Relaxed structures: I4/mmm In(001) on P63/m Nb3S4(10-10)

3 cells of In(001) on 1 of Nb3S4(10-10), with [100] along [0001]; the film is strained by +2.4% and −3.4% in the plane and +1.5% along its normal. The learned potential PET-MAD placed the film on the substrate, for up to three pairs of terminations. DFT then relaxed up to 6 Å on each side of the interface, with the rest of the substrate held and the rest of the film rigid, and the same atoms of each slab alone.

The interface (In15Nb12S16), relaxed in r2SCAN+rVV10:
43
Lattice="3.3848 0 0 0 9.5864 0 0 0 40.32" pbc="T T F"
S 2.54 1.791 6.902
S 0.848 4.769 7.179
S 0.848 8.278 7.396
Nb 2.542 6.546 7.817
Nb 0.848 1.137 8.525
Nb 2.536 3.453 8.688
Nb 0.847 7.574 9.818
S 2.539 5.769 10.079
S 2.537 9.514 10.07
S 0.844 2.796 10.356
Nb 0.846 0.68 11.903
S 0.846 7.823 12.361
S 2.539 1.763 13.316
Nb 2.539 8.906 13.774
S 2.539 6.722 15.224
S 0.846 0 15.606
S 0.846 3.691 15.701
Nb 2.539 1.927 15.932
Nb 0.848 6.039 16.856
Nb 2.541 8.336 17.112
Nb 0.851 2.856 18.041
S 2.544 1.097 18.289
S 2.545 4.788 18.381
S 0.85 7.653 18.755
Nb 0.856 5.478 20.236
S 0.86 3.026 20.678
S 2.554 6.576 21.615
Nb 2.555 4.149 22.053
In 0.864 1.988 23.634
In 0.489 8.475 23.716
In 0.84 5.255 24.277
In 2.357 0.471 26.375
In 2.495 3.57 26.405
In 2.426 6.995 26.379
In 0.723 0.331 29.076
In 0.723 3.526 29.076
In 0.723 6.722 29.076
In 2.415 1.92 31.437
In 2.415 5.116 31.437
In 2.415 8.311 31.437
In 0.723 0.327 33.816
In 0.723 3.522 33.816
In 0.723 6.718 33.816

The strained slab of I4/mmm In(001) alone (In15), relaxed in r2SCAN+rVV10:
15
Lattice="3.3848 0 0 0 9.5864 0 0 0 23.04" pbc="T T F"
In 0.805 2.255 6.635
In 0.81 5.45 6.638
In 0.8 8.644 6.637
In 2.496 0.71 9.069
In 2.502 3.905 9.07
In 2.499 7.101 9.071
In 0.813 2.535 11.535
In 0.813 5.73 11.535
In 0.813 8.926 11.535
In 2.506 0.929 13.897
In 2.506 4.124 13.897
In 2.506 7.319 13.897
In 0.813 2.53 16.276
In 0.813 5.726 16.276
In 0.813 8.921 16.276

The interface (In15Nb12S16), relaxed in r2SCAN+rVV10:
43
Lattice="3.3848 0 0 0 9.5864 0 0 0 40.32" pbc="T T F"
Nb 0.849 5.405 6.78
S 0.851 3.073 6.999
S 2.539 6.633 8.056
Nb 2.545 4.138 8.475
S 2.54 1.959 9.937
S 0.846 4.811 10.337
S 0.847 8.518 10.449
Nb 2.54 6.75 10.678
Nb 0.849 1.276 11.589
Nb 2.539 3.545 11.847
Nb 0.846 7.66 12.779
S 2.539 5.895 13.01
S 2.539 0 13.106
S 0.846 2.865 13.488
Nb 0.846 0.68 14.938
S 0.846 7.823 15.396
S 2.539 1.763 16.351
Nb 2.539 8.906 16.809
S 2.541 6.739 18.286
S 0.847 0.042 18.631
S 0.847 3.756 18.685
Nb 2.54 1.986 18.944
Nb 0.85 6.054 19.933
Nb 2.535 8.399 20.121
Nb 0.848 2.958 21.006
S 2.543 1.199 21.335
S 2.542 4.822 21.494
S 0.846 7.748 21.756
In 1.755 5.856 24.029
In 1.016 2.771 24.217
In 1.302 9.242 24.178
In 3.077 7.633 26.568
In 2.903 1.293 26.723
In 3.061 4.435 26.7
In 1.38 2.947 29.257
In 1.38 6.143 29.257
In 1.38 9.338 29.257
In 3.072 1.341 31.619
In 3.072 4.537 31.619
In 3.072 7.732 31.619
In 1.38 2.943 33.997
In 1.38 6.138 33.997
In 1.38 9.334 33.997
